Relaxed structures: Fm-3m Cu(111) on I-42d ZnGeP2(110)

15 cells of Cu(111) on 2 of ZnGeP2(110), with [1-32] along [1-11]; the film is strained by +0.7% and −1.5% in the plane and +0.3% along its normal. The learned potential PET-MAD placed the film on the substrate, for up to three pairs of terminations. DFT then relaxed up to 6 Å on each side of the interface, with the rest of the substrate held and the rest of the film rigid, and the same atoms of each slab alone.

The interface (Cu90Ge24P48Zn24), relaxed in r2SCAN+rVV10:
186
Lattice="6.5786 0 0 2.3926 12.4735 0 0 0 48" pbc="T T F"
P 3.183 2.4 7.165
P 7.669 8.637 7.165
P 5.471 5.587 7.403
P 3.377 11.824 7.403
Ge 3.02 0.316 7.889
Zn 5.2 3.268 7.87
Ge 7.506 6.553 7.889
Zn 3.107 9.505 7.87
Zn 2.287 3.079 9.301
Zn 6.773 9.316 9.301
Ge 6.547 0.007 9.392
P 2.269 5.442 9.394
Ge 4.454 6.244 9.392
P 6.754 11.678 9.394
P 6.624 2.339 9.453
P 4.531 8.576 9.453
P 3.331 2.358 11.336
Ge 5.535 3.129 11.349
P 5.54 5.459 11.326
P 7.817 8.594 11.336
Ge 3.442 9.366 11.349
P 3.447 11.696 11.326
Zn 7.76 6.234 11.356
Zn 5.667 12.471 11.356
P 6.625 2.352 13.246
P 4.532 8.589 13.246
Zn 0 0 13.262
Ge 2.243 3.118 13.262
P 2.271 5.444 13.278
Zn 4.486 6.237 13.262
Ge 6.728 9.355 13.262
P 6.756 11.681 13.278
Ge 3.289 0 15.182
P 3.317 2.326 15.166
Zn 5.532 3.118 15.182
P 5.579 5.47 15.198
Ge 1.196 6.237 15.182
P 7.803 8.562 15.166
Zn 3.439 9.355 15.182
P 3.486 11.707 15.198
Ge 0 0 17.103
P 6.607 2.326 17.119
Zn 2.243 3.118 17.103
P 2.29 5.47 17.087
Ge 4.486 6.237 17.103
P 4.514 8.562 17.119
Zn 6.728 9.355 17.103
P 6.775 11.707 17.087
Zn 3.289 0 19.023
P 3.336 2.352 19.04
Ge 5.532 3.118 19.023
P 5.56 5.444 19.007
Zn 1.196 6.237 19.023
P 7.822 8.589 19.04
Ge 3.439 9.355 19.023
P 3.467 11.681 19.007
Zn 0 0 20.944
P 6.625 2.352 20.928
Ge 2.243 3.118 20.944
Zn 4.486 6.237 20.944
P 4.532 8.589 20.928
Ge 6.728 9.355 20.944
P 2.271 5.444 20.96
P 6.756 11.681 20.96
P 3.317 2.326 22.849
P 7.803 8.562 22.849
Ge 3.289 0 22.865
Zn 5.532 3.118 22.865
P 5.579 5.47 22.881
Ge 1.196 6.237 22.865
Zn 3.439 9.355 22.865
P 3.486 11.707 22.881
P 6.606 2.316 24.793
Zn 2.221 3.13 24.751
P 2.3 5.47 24.765
Ge 4.49 6.259 24.778
P 4.513 8.583 24.816
Zn 6.725 9.357 24.771
P 6.769 11.697 24.774
Ge 8.966 12.464 24.79
P 3.326 2.33 26.641
Zn 3.269 0.004 26.695
Ge 5.495 3.11 26.671
P 5.597 5.436 26.655
Zn 1.226 6.264 26.688
P 7.835 8.591 26.687
Ge 3.435 9.343 26.744
P 3.443 11.687 26.723
Zn 6.447 0.051 28.545
Zn 4.453 6.108 28.525
P 6.604 2.457 28.626
Ge 2.34 3.077 28.596
P 2.153 5.422 28.685
P 4.579 8.544 28.659
Ge 6.853 9.319 28.658
P 6.531 11.727 28.768
Cu 5.397 3.058 30.515
Cu 4.928 12.163 30.477
Cu 4.899 0.528 30.62
Cu 3.525 4.723 30.555
Cu 1.57 6.362 30.646
Cu 2.024 8.857 30.586
Cu 4.354 9.697 30.635
Cu 0.708 1.34 30.654
Cu 3.057 2.2 30.665
Cu 1.12 3.911 30.676
Cu 5.826 5.549 30.665
Cu 3.945 7.239 30.65
Cu 6.321 8.009 30.709
Cu 2.591 11.356 30.728
Cu 6.804 10.524 30.792
Cu 3.954 3.347 32.646
Cu 1.124 0.019 32.683
Cu 3.455 0.83 32.673
Cu 5.788 1.668 32.665
Cu 1.578 2.503 32.704
Cu 6.286 4.152 32.704
Cu 2.06 4.986 32.705
Cu 4.394 5.829 32.682
Cu 6.758 6.65 32.727
Cu 2.519 7.486 32.686
Cu 4.875 8.328 32.721
Cu 2.983 9.966 32.713
Cu 5.329 10.805 32.71
Cu 7.228 9.149 32.752
Cu 7.716 11.657 32.766
Cu 4.837 4.458 34.748
Cu 6.237 0.31 34.76
Cu 2.008 1.135 34.755
Cu 4.356 1.969 34.751
Cu 6.705 2.787 34.762
Cu 2.493 3.62 34.757
Cu 7.188 5.284 34.771
Cu 2.96 6.116 34.759
Cu 5.307 6.947 34.763
Cu 7.665 7.781 34.778
Cu 3.43 8.613 34.77
Cu 5.783 9.444 34.784
Cu 8.143 10.279 34.786
Cu 3.907 11.115 34.759
Cu 6.256 11.947 34.772
Cu 4.791 0.589 36.826
Cu 0.565 1.421 36.826
Cu 2.917 2.252 36.826
Cu 5.27 3.084 36.826
Cu 1.043 3.915 36.826
Cu 3.396 4.747 36.826
Cu 5.748 5.579 36.826
Cu 1.522 6.41 36.826
Cu 3.874 7.242 36.826
Cu 6.227 8.073 36.826
Cu 2 8.905 36.826
Cu 4.353 9.736 36.826
Cu 6.705 10.568 36.826
Cu 2.479 11.4 36.826
Cu 4.831 12.231 36.826
Cu 1.012 0.035 38.864
Cu 3.365 0.867 38.864
Cu 5.717 1.699 38.864
Cu 1.491 2.53 38.864
Cu 3.843 3.362 38.864
Cu 6.195 4.193 38.864
Cu 1.969 5.025 38.864
Cu 4.322 5.856 38.864
Cu 6.674 6.688 38.864
Cu 2.448 7.52 38.864
Cu 4.8 8.351 38.864
Cu 7.152 9.183 38.864
Cu 2.926 10.014 38.864
Cu 5.279 10.846 38.864
Cu 7.631 11.677 38.864
Cu 6.169 0.321 40.898
Cu 1.942 1.152 40.898
Cu 4.295 1.984 40.898
Cu 6.647 2.816 40.898
Cu 2.421 3.647 40.898
Cu 4.773 4.479 40.898
Cu 7.126 5.31 40.898
Cu 2.9 6.142 40.898
Cu 5.252 6.973 40.898
Cu 7.604 7.805 40.898
Cu 3.378 8.636 40.898
Cu 5.73 9.468 40.898
Cu 8.083 10.3 40.898
Cu 3.856 11.131 40.898
Cu 6.209 11.963 40.898

The strained slab of Fm-3m Cu(111) alone (Cu90), relaxed in r2SCAN+rVV10:
90
Lattice="6.5786 0 0 2.3926 12.4735 0 0 0 24" pbc="T T F"
Cu 4.893 0.54 6.874
Cu 0.667 1.372 6.874
Cu 3.02 2.204 6.874
Cu 5.372 3.035 6.873
Cu 1.146 3.867 6.874
Cu 3.498 4.698 6.873
Cu 5.85 5.529 6.874
Cu 1.624 6.361 6.874
Cu 3.976 7.193 6.873
Cu 6.329 8.024 6.875
Cu 2.102 8.856 6.874
Cu 4.455 9.687 6.874
Cu 6.807 10.519 6.875
Cu 2.581 11.351 6.874
Cu 4.934 12.182 6.873
Cu 1.107 -0.001 8.911
Cu 3.459 0.83 8.911
Cu 5.812 1.662 8.911
Cu 1.586 2.494 8.912
Cu 3.939 3.326 8.911
Cu 6.291 4.157 8.912
Cu 2.065 4.988 8.912
Cu 4.417 5.821 8.911
Cu 6.77 6.651 8.912
Cu 2.543 7.483 8.911
Cu 4.895 8.315 8.912
Cu 7.248 9.146 8.913
Cu 3.02 9.977 8.911
Cu 5.373 10.809 8.911
Cu 7.726 11.641 8.913
Cu 6.241 0.291 10.964
Cu 2.015 1.123 10.964
Cu 4.368 1.954 10.964
Cu 6.72 2.786 10.964
Cu 2.494 3.617 10.964
Cu 4.846 4.449 10.964
Cu 7.199 5.28 10.965
Cu 2.972 6.112 10.964
Cu 5.325 6.944 10.964
Cu 7.677 7.775 10.965
Cu 3.45 8.607 10.964
Cu 5.803 9.439 10.965
Cu 8.155 10.27 10.965
Cu 3.929 11.101 10.964
Cu 6.281 11.933 10.964
Cu 4.809 0.579 13.02
Cu 0.583 1.411 13.02
Cu 2.935 2.242 13.02
Cu 5.287 3.074 13.02
Cu 1.061 3.906 13.02
Cu 3.413 4.737 13.02
Cu 5.766 5.569 13.02
Cu 1.54 6.4 13.02
Cu 3.892 7.232 13.02
Cu 6.244 8.063 13.02
Cu 2.018 8.895 13.02
Cu 4.371 9.727 13.02
Cu 6.723 10.558 13.02
Cu 2.497 11.39 13.02
Cu 4.849 12.221 13.02
Cu 1.03 0.026 15.057
Cu 3.382 0.857 15.057
Cu 5.735 1.689 15.057
Cu 1.508 2.52 15.057
Cu 3.861 3.352 15.057
Cu 6.213 4.184 15.057
Cu 1.987 5.015 15.057
Cu 4.339 5.847 15.057
Cu 6.692 6.678 15.057
Cu 2.465 7.51 15.057
Cu 4.818 8.341 15.057
Cu 7.17 9.173 15.057
Cu 2.944 10.004 15.057
Cu 5.296 10.836 15.057
Cu 7.649 11.668 15.057
Cu 6.186 0.311 17.091
Cu 1.96 1.143 17.091
Cu 4.312 1.974 17.091
Cu 6.665 2.806 17.091
Cu 2.439 3.637 17.091
Cu 4.791 4.469 17.091
Cu 7.143 5.301 17.091
Cu 2.917 6.132 17.091
Cu 5.269 6.964 17.091
Cu 7.622 7.795 17.091
Cu 3.396 8.627 17.091
Cu 5.748 9.458 17.091
Cu 8.1 10.29 17.091
Cu 3.874 11.121 17.091
Cu 6.227 11.953 17.091
